Relaxed structures: GaAs/In0.25Al0.375Ga0.375As0.4375P0.5625 on GaAs(001)

Each layer is strained to the substrate's lattice, and an alloy is one quasirandom cell.

Bulk In0.25Al0.375Ga0.375As0.4375P0.5625, strained in its (001) plane (6 Al, 7 As, 6 Ga, 4 In and 9 P atoms), relaxed in r2SCAN+rVV10:
32
Lattice="7.9917 0 0 0 7.9917 0 0 0 11.2768" pbc="T T T"
In 0.025 0.059 0.627
Ga 3.988 0.06 0.645
Ga 4.023 3.93 0.698
In 7.96 3.931 0.685
As 5.905 0.116 2.105
P 5.901 3.873 2.128
As 2.102 0.017 2.188
As 2.081 3.978 2.213
In 5.983 5.958 3.536
Al 2.036 1.984 3.638
Al 5.947 2.03 3.595
Al 2.004 6.006 3.591
P 7.974 1.915 4.874
P 4.007 2.012 5.002
P 0.079 6.081 4.961
As 3.917 5.982 5.092
Al 7.957 0.026 6.329
Al 4.032 0.066 6.375
Ga 3.989 3.931 6.418
In 0.017 3.973 6.38
As 2.003 0.038 7.74
P 5.987 0.024 7.719
P 2.106 3.964 7.823
P 5.895 3.977 7.796
Ga 5.941 6.006 9.048
Ga 5.945 1.99 9.12
Ga 2.053 5.963 9.091
Al 2.034 2.031 9.172
P 7.982 2.019 10.343
As 7.981 5.971 10.377
P 3.993 2 10.546
As 4.011 5.99 10.576

A superlattice of the two layers (9 Al, 35 As, 32 Ga, 7 In and 13 P atoms), relaxed in r2SCAN:
96
Lattice="7.9917 0 0 0 7.9917 0 0 0 33.8691" pbc="T T T"
Ga 0.012 0.018 0.668
Ga 0.022 3.984 0.691
Ga 3.992 0.063 0.759
Ga 3.984 3.937 0.769
As 1.979 0.028 2.136
As 6.018 0.009 2.113
As 6.016 3.99 2.117
As 1.983 3.97 2.154
Ga 6.012 1.998 3.533
Ga 1.993 5.999 3.522
Ga 6 5.996 3.519
Ga 1.981 1.994 3.572
As 4.005 1.997 4.94
As 0 5.995 4.937
As 3.998 5.996 4.929
As 7.983 1.998 4.969
Ga 3.998 3.998 6.348
Ga 3.999 7.991 6.349
Ga 7.989 4.002 6.354
Ga 7.989 7.986 6.354
As 1.996 3.997 7.758
As 5.995 3.999 7.762
As 1.996 7.99 7.756
As 5.996 7.989 7.76
Ga 1.992 1.997 9.166
Ga 5.999 1.996 9.167
Ga 1.992 5.995 9.166
Ga 5.999 5.995 9.167
As 0 1.994 10.592
As 3.995 1.994 10.559
As 3.997 5.996 10.553
As 7.99 5.996 10.586
Ga 3.999 4 11.948
Ga 7.988 3.999 12
Ga -0.001 7.987 12.011
Ga 3.995 7.986 11.96
As 2.026 4.006 13.37
As 5.965 3.999 13.386
As 2.026 7.978 13.396
As 5.963 7.985 13.396
Ga 2.042 2.009 14.764
Ga 5.946 1.999 14.794
Ga 2.04 5.978 14.816
Ga 5.95 5.988 14.813
As 0.013 2.006 16.071
As 7.989 5.975 16.13
As 3.975 2.01 16.267
As 3.997 5.969 16.31
In 0.033 0.022 17.697
Ga 3.977 0.012 17.682
In 7.978 3.96 17.739
Ga 4.007 3.968 17.761
As 5.894 0.109 19.143
As 2.109 0.004 19.247
P 5.903 3.881 19.164
As 2.079 3.989 19.282
Al 5.943 2.031 20.623
In 5.979 5.959 20.582
Al 2.036 1.982 20.68
Al 2.002 6.009 20.659
P 7.969 1.914 21.903
P 4.009 2.013 22.034
P 0.072 6.081 22.009
As 3.92 5.983 22.141
Al 7.954 0.03 23.361
Al 4.033 0.071 23.408
In 0.015 3.968 23.414
Ga 3.99 3.928 23.453
P 5.986 0.029 24.743
As 2.002 0.041 24.763
P 5.894 3.973 24.827
P 2.106 3.961 24.851
Ga 5.945 1.987 26.147
Ga 2.054 5.964 26.109
Ga 5.938 6.01 26.063
Al 2.034 2.028 26.194
P 7.982 2.019 27.357
As 7.978 5.973 27.386
P 3.993 1.993 27.567
As 4.012 5.998 27.594
In 0.026 0.06 28.909
Ga 3.988 0.062 28.955
Ga 4.031 3.93 28.975
In 7.959 3.932 28.967
As 5.921 0.122 30.404
P 5.9 3.871 30.408
As 2.083 0.022 30.486
As 2.087 3.978 30.473
In 5.999 5.955 31.814
Al 2.026 2.006 31.912
Al 5.961 2.04 31.886
Al 1.99 5.991 31.855
P 7.986 2.013 33.184
P 3.999 2.007 33.254
P 0.088 5.987 33.253
As 3.909 5.991 33.329
